Relaxed surfaces of SiGe2N4 (R-3)

Miller indices refer to the conventional cell with roughly a = 13.7 Å, c = 9.1 Å. A slab's termination, or an adsorbate's site, needn't be the most stable one. Unless it was free, the lattice is the bulk crystal's, which may come from another functional.

A (10-10) slab (36 Ge, 72 N and 18 Si atoms), relaxed in r2SCAN:
126
Lattice="9.0564 0 0 0 13.6771 0 0 0 25.8784" pbc="T T F"
N 6.867 1.608 7.067
N 0.8 1.483 7.177
N 3.843 1.636 7.301
Si 0.759 13.591 7.432
N 5.287 12.518 7.51
N 2.202 12.608 7.471
N 8.369 12.609 7.473
Ge 6.801 13.636 7.491
Ge 3.768 13.638 7.553
N 5.203 4.066 8.135
Ge 0.777 2.968 8.17
Ge 6.762 3.004 8.188
N 2.345 4.035 8.186
N 8.305 4.125 8.188
Si 3.79 3.002 8.288
N 8.299 9.229 8.406
N 2.333 9.198 8.471
N 5.22 9.315 8.529
Ge 2.273 11.109 8.657
Si 5.279 11.13 8.695
Ge 8.301 11.118 8.654
N 6.862 6.561 9.13
N 0.687 6.563 9.163
N 3.787 6.712 9.174
Ge 0.76 8.444 9.199
Ge 6.779 8.447 9.197
Si 3.785 8.5 9.218
Ge 5.287 5.547 9.319
Si 8.303 5.521 9.319
Ge 2.272 5.552 9.348
N 3.828 11.522 9.547
N 0.757 11.45 9.636
N 6.738 11.456 9.556
N 0.763 2.268 9.92
N 6.715 2.308 9.965
N 3.833 2.393 9.96
Ge 2.268 2.813 10.813
Si 5.279 2.832 10.787
Ge 8.293 2.797 10.771
N 8.293 4.674 10.845
N 5.301 4.587 10.906
N 3.775 9.003 10.901
N 2.267 4.674 10.979
N 6.789 8.962 11
N 0.753 9.087 10.965
Si 0.754 10.788 11.254
Ge 3.765 10.799 11.272
Ge 6.804 10.765 11.299
N 2.194 11.344 12.024
N 8.375 11.326 12.064
N 5.283 11.364 12.139
N 5.268 2.17 12.388
Ge 0.751 7.999 12.426
Ge 3.782 7.976 12.404
Si 6.792 7.998 12.422
N 2.204 2.061 12.48
N 8.371 2.085 12.462
N 2.262 6.979 12.473
N 5.356 7.055 12.516
N 8.235 7.079 12.526
Ge 5.286 5.216 12.604
Ge 8.303 5.247 12.575
Si 2.264 5.257 12.587
Si 0.755 1.581 13.292
Ge 3.773 1.592 13.304
Ge 6.789 1.622 13.274
N 0.815 4.777 13.398
N 3.704 4.753 13.417
N 3.84 13.437 13.352
N 0.757 13.536 13.405
N 6.72 13.46 13.362
N 6.807 4.669 13.49
Ge 2.268 12.516 13.453
Si 5.283 12.517 13.457
Ge 8.294 12.54 13.474
N 6.792 9.152 13.739
N 3.7 9.189 13.815
N 0.825 9.172 13.854
Si 2.264 9.728 14.625
Ge 8.31 9.717 14.607
Ge 5.271 9.75 14.58
N 0.752 2.164 14.899
N 2.266 11.429 14.914
N 5.286 11.554 14.878
N 3.783 2.164 15.033
N 6.774 2.251 14.972
N 8.3 11.513 14.977
Ge 0.751 4.026 15.066
Ge 3.782 4.042 15.108
Si 6.796 4.007 15.091
N 8.243 4.445 15.919
N 5.36 4.53 15.914
N 2.256 4.571 15.958
N 2.262 9.065 16.243
N 8.247 8.994 16.332
N 5.337 9.059 16.322
Ge 0.747 1.287 16.53
Si 3.773 1.318 16.559
Ge 6.788 1.291 16.56
N 8.289 0.126 16.704
N 2.332 0.276 16.716
N 5.213 0.277 16.749
Si 8.29 12.016 16.66
Ge 2.258 12.071 16.68
Ge 5.296 12.068 16.681
Ge 0.745 9.407 17.222
Ge 3.775 9.398 17.225
Si 6.796 9.386 17.184
N 6.855 11.2 17.349
N 0.686 11.318 17.407
N 3.776 11.287 17.472
Si 8.286 3.837 17.59
N 3.77 2.713 17.69
N 0.674 2.804 17.692
N 6.872 2.772 17.743
Ge 5.313 3.835 17.69
Ge 2.242 3.871 17.709
Ge 8.307 6.878 18.325
Si 2.26 6.925 18.446
Ge 5.274 6.879 18.387
N 0.817 7.908 18.408
N 3.706 7.907 18.406
N 6.788 7.998 18.369
N 8.232 5.203 18.577
N 2.219 5.356 18.701
N 5.208 5.231 18.811

A (11-20) slab (24 Ge, 48 N and 12 Si atoms), relaxed in r2SCAN:
84
Lattice="8.4539 0 0 3.234 8.4593 0 0 0 26.3118" pbc="T T F"
Ge 0.375 0.662 6.852
N 6.504 6.405 7.291
N 4.325 0.727 7.429
N 5.572 3.582 7.376
N 7.289 1.323 7.633
N 1.755 1.724 7.61
N 8.299 4.039 7.643
Si 2.539 6.315 7.624
N 9.453 6.886 7.555
N 3.782 7.391 7.614
Ge 1.49 3.447 7.717
N 2.791 4.663 7.665
Ge 5.879 0.213 8.076
Si 6.961 2.967 8.082
Ge 7.993 5.838 8.063
Si 3.164 1.186 8.54
Ge 5.328 6.881 8.549
Ge 4.359 3.999 8.572
N 3.544 2.611 9.511
N 5.798 8.359 9.527
N 4.701 5.488 9.613
N 6.928 2.992 9.845
N 8.096 5.871 9.937
N 5.91 0.094 9.952
Ge 6.397 1.581 10.906
Ge 7.436 4.429 10.882
Si 8.544 7.245 10.909
Si 4.55 5.535 11.338
Ge 5.633 8.347 11.344
Ge 3.471 2.72 11.37
N 3.244 4.493 11.814
N 4.292 7.177 11.791
N 2.096 1.621 11.891
N 7.794 1.132 12.015
N 8.786 3.83 12.001
N 6.053 4.954 11.969
N 9.81 6.76 11.998
N 7.25 7.734 11.953
N 5.057 2.102 12.056
Si 9.046 2.197 12.537
Ge 10.081 5.027 12.54
Ge 11.204 7.84 12.532
Si 5.252 2.033 13.775
Ge 6.328 4.848 13.78
Ge 7.451 7.662 13.771
N 5.512 0.399 14.311
N 9.241 2.127 14.256
N 6.504 3.098 14.297
N 7.721 5.929 14.313
N 3.024 7.735 14.343
N 3.748 2.609 14.421
N 10.282 4.955 14.358
N 4.785 5.512 14.521
N 5.833 8.196 14.498
Ge 2.373 1.51 14.941
Ge 3.445 4.342 14.968
Si 4.528 7.154 14.973
Ge 7.9 2.648 15.406
Si 8.987 5.444 15.403
Ge 10.095 8.26 15.43
N 8.388 4.136 16.36
N 9.436 6.818 16.375
N 7.37 1.237 16.467
N 4.377 7.201 16.699
N 2.299 1.619 16.801
N 3.279 4.33 16.785
Ge 1.485 0.23 17.74
Si 2.68 3.044 17.771
Ge 3.749 5.808 17.763
Si 7.337 1.263 18.23
Ge 8.418 4.017 18.235
Ge 9.539 6.851 18.249
Ge 4.354 0.783 18.595
N 6.287 8.026 18.647
N 5.999 0.191 18.669
N 4.089 2.506 18.702
N 7.008 2.907 18.678
N 5.296 5.298 18.698
Si 6.538 6.374 18.688
N 8.078 5.803 18.757
N 0.272 0.648 18.936
N 1.519 3.503 18.883
N 2.574 6.284 19.021
Ge 5.469 3.568 19.459

A (11-20) slab (24 Ge, 48 N and 12 Si atoms), relaxed in r2SCAN:
84
Lattice="8.4539 0 0 3.234 8.4593 0 0 0 26.3118" pbc="T T F"
Ge 0.361 0.667 6.771
N 6.492 6.414 7.296
N 4.307 0.705 7.431
N 5.569 3.605 7.374
N 7.28 1.327 7.63
N 1.736 1.725 7.625
N 8.287 4.046 7.634
Si 2.531 6.321 7.626
N 9.441 6.888 7.55
N 3.763 7.401 7.622
Ge 1.476 3.445 7.704
N 2.776 4.666 7.68
Ge 5.882 0.216 8.076
Si 6.959 2.964 8.08
Ge 7.989 5.84 8.066
Si 3.145 1.19 8.543
Ge 4.347 4.004 8.577
Ge 5.3 6.893 8.552
N 3.566 2.601 9.514
N 5.799 8.357 9.531
N 4.707 5.487 9.617
N 6.92 2.997 9.842
N 8.09 5.874 9.936
N 5.903 0.096 9.951
Ge 6.396 1.583 10.904
Ge 7.433 4.43 10.881
Si 8.541 7.247 10.908
Si 4.551 5.534 11.341
Ge 5.633 8.347 11.347
Ge 3.475 2.717 11.372
N 3.245 4.491 11.812
N 4.292 7.176 11.793
N 2.097 1.622 11.89
N 7.794 1.132 12.01
N 8.785 3.831 11.997
N 6.054 4.954 11.972
N 9.809 6.761 11.995
N 7.249 7.733 11.957
N 5.059 2.1 12.059
Si 9.045 2.198 12.533
Ge 10.08 5.027 12.537
Ge 11.202 7.842 12.529
Si 5.253 2.031 13.778
Ge 6.329 4.847 13.783
Ge 7.452 7.662 13.775
N 5.513 0.399 14.315
N 9.239 2.129 14.252
N 6.504 3.097 14.302
N 7.722 5.928 14.317
N 3.024 7.735 14.339
N 3.747 2.608 14.421
N 10.283 4.956 14.355
N 4.786 5.512 14.519
N 5.833 8.198 14.5
Ge 2.369 1.513 14.94
Ge 3.445 4.342 14.965
Si 4.526 7.155 14.971
Ge 7.902 2.647 15.408
Si 8.991 5.442 15.403
Ge 10.099 8.259 15.431
N 8.395 4.134 16.361
N 9.442 6.815 16.376
N 7.378 1.233 16.469
N 4.371 7.202 16.695
N 2.278 1.629 16.797
N 3.279 4.332 16.78
Ge 1.497 0.226 17.735
Si 2.699 3.04 17.769
Ge 3.778 5.796 17.76
Si 7.339 1.265 18.232
Ge 8.416 4.014 18.236
Ge 9.543 6.849 18.246
Ge 4.367 0.784 18.608
N 6.302 8.023 18.632
N 6.011 0.184 18.678
N 4.108 2.505 18.687
N 7.018 2.902 18.682
N 5.315 5.288 18.69
Si 6.547 6.368 18.686
N 8.09 5.801 18.762
N 0.275 0.625 18.938
N 1.537 3.525 18.881
N 2.586 6.275 19.016
Ge 5.482 3.563 19.541

A (14-50) slab (48 Ge, 96 N and 24 Si atoms), relaxed in r2SCAN with the first 76 atoms held:
168
Lattice="9.0564 0 0 3.0188 20.8922 0 0 0 23.5164" pbc="T T F"
N 8.235 15.132 9.683
N 5.357 15.168 9.674
N 3.778 8.403 9.767
N 6.859 8.38 9.893
N 9.737 8.39 9.857
Si 2.264 11.784 10.126
Ge 8.305 11.785 10.122
Ge 0.761 3.183 10.196
Si 3.774 3.201 10.162
Ge 6.789 3.206 10.161
Ge 5.277 11.804 10.159
N 3.7 12.747 10.282
N 9.877 12.721 10.255
N 6.797 12.819 10.338
Ge 9.808 14.549 10.426
Ge 3.779 14.59 10.428
Si 6.793 14.551 10.43
Ge 11.315 18.24 10.503
Ge 5.286 18.282 10.505
Si 8.301 18.279 10.502
N 8.297 20.012 10.594
N 11.394 20.083 10.649
Ge 2.258 8.755 10.735
N 5.217 20.109 10.676
Ge 6.798 0.134 10.773
Si 0.755 0.155 10.806
Ge 3.77 0.153 10.81
Ge 5.286 8.732 10.77
Si 8.301 8.737 10.77
N 5.217 3.558 11.039
N 2.338 3.548 11.075
N 8.297 3.536 11.164
N 6.859 17.698 11.249
N 8.303 10.382 11.299
N 2.266 10.502 11.286
N 3.778 17.578 11.292
N 9.737 17.662 11.258
N 5.284 10.454 11.397
N 6.791 14.915 12.119
N 8.297 7.791 12.224
N 9.81 14.867 12.23
N 3.772 14.987 12.217
N 2.338 7.707 12.258
N 5.217 7.671 12.267
N 0.759 0.941 12.352
N 6.719 0.929 12.442
N 3.84 0.919 12.478
Ge 2.258 4.343 12.744
Ge 5.286 4.324 12.707
Si 8.301 4.322 12.711
Si 3.774 16.632 12.747
Ge 6.789 16.637 12.746
N 6.859 5.26 12.84
Ge 9.817 16.614 12.781
N 9.737 5.286 12.867
N 3.778 5.357 12.923
Si 3.774 7.09 13.015
Ge 6.789 7.087 13.011
Ge 9.817 7.129 13.013
Ge 2.267 10.82 13.09
Si 5.283 10.818 13.087
Ge 8.296 10.779 13.088
N 5.279 12.55 13.179
N 8.375 12.622 13.234
Ge 8.296 1.294 13.32
N 2.198 12.648 13.261
Ge 2.267 1.271 13.355
Si 5.283 1.275 13.354
Ge 3.77 13.584 13.394
Ge 6.798 13.565 13.357
Si 9.811 13.585 13.39
N 5.217 16.989 13.623
N 8.297 16.966 13.749
N 11.394 16.979 13.659
N 3.84 10.237 13.834
N 6.719 10.201 13.843
N 8.3 5.686 6.873
N 2.325 5.807 6.872
N 5.206 5.812 6.868
N 9.817 8.511 6.908
Si 3.765 6.798 6.99
N 3.762 8.395 6.952
N 2.237 2.3 7.137
Ge 6.787 6.794 7.114
Ge 9.807 6.808 7.07
N 6.82 8.493 7.117
N 6.804 16.038 7.115
Ge 11.344 19.092 7.076
N 5.343 2.275 7.19
N 8.22 2.331 7.281
N 3.692 16.098 7.295
N 9.891 16.086 7.293
N 3.871 20.435 7.542
N 9.754 20.584 7.534
Ge 2.25 4.113 7.709
Ge 5.283 4.113 7.708
Si 8.287 4.092 7.75
N 6.727 20.456 7.666
Ge 0.718 1.361 7.788
Ge 3.768 1.445 7.782
Si 6.778 1.406 7.802
Si 5.251 19.646 8.036
Ge 5.301 16.193 8.057
Ge 8.295 16.178 8.088
Ge 8.346 19.657 8.095
Si 11.318 16.239 8.182
Ge 3.793 9.606 8.299
Ge 9.781 9.619 8.35
Si 6.808 9.547 8.459
N 5.373 10.567 8.623
N 8.214 10.605 8.579
N 2.263 10.689 8.624
N 0.688 4.227 8.661
N 3.767 4.183 8.736
N 6.839 4.298 8.666
N 11.319 17.942 8.675
N 5.295 18.123 8.686
N 8.313 18.036 8.807
N 6.771 1.504 9.545
N 0.752 1.45 9.647
N 3.775 1.573 9.634
N 2.257 15.261 9.645
N 5.281 2.904 13.882
N 8.304 3.026 13.869
N 9.818 10.108 13.872
N 2.285 2.973 13.971
N 3.762 7.333 14.709
N 5.29 0.294 14.78
N 6.78 7.246 14.831
N 9.812 7.427 14.841
N 2.217 0.179 14.851
N 8.369 0.25 14.855
N 9.812 14.68 14.892
N 3.862 14.764 14.938
N 6.702 14.802 14.894
Si 5.267 15.822 15.058
Ge 2.294 15.75 15.167
Ge 8.282 15.763 15.218
Si 9.814 9.13 15.334
Ge 3.729 5.712 15.421
Ge 3.781 9.191 15.429
Si 6.824 5.723 15.481
Ge 6.774 9.176 15.459
Ge 5.289 3.032 15.734
Si 2.278 3.071 15.714
Ge 8.338 3.116 15.728
Si 0.77 0.385 15.767
Ge 3.773 0.364 15.808
Ge 6.806 0.363 15.807
N 5.348 4.913 15.85
N 2.321 4.785 15.983
N 8.204 4.934 15.975
N 0.836 2.146 16.235
N 2.184 9.283 16.223
N 8.383 9.271 16.221
N 3.714 2.202 16.327
N 6.82 2.177 16.38
Ge 9.788 6.277 16.44
N 5.271 9.331 16.401
N 5.256 16.876 16.4
Ge 5.288 18.575 16.403
Ge 11.324 18.561 16.447
Si 8.31 18.571 16.527
N 11.315 16.858 16.608
N 8.314 16.974 16.564
N 6.869 19.557 16.649
N 9.75 19.562 16.644
N 3.775 19.684 16.643
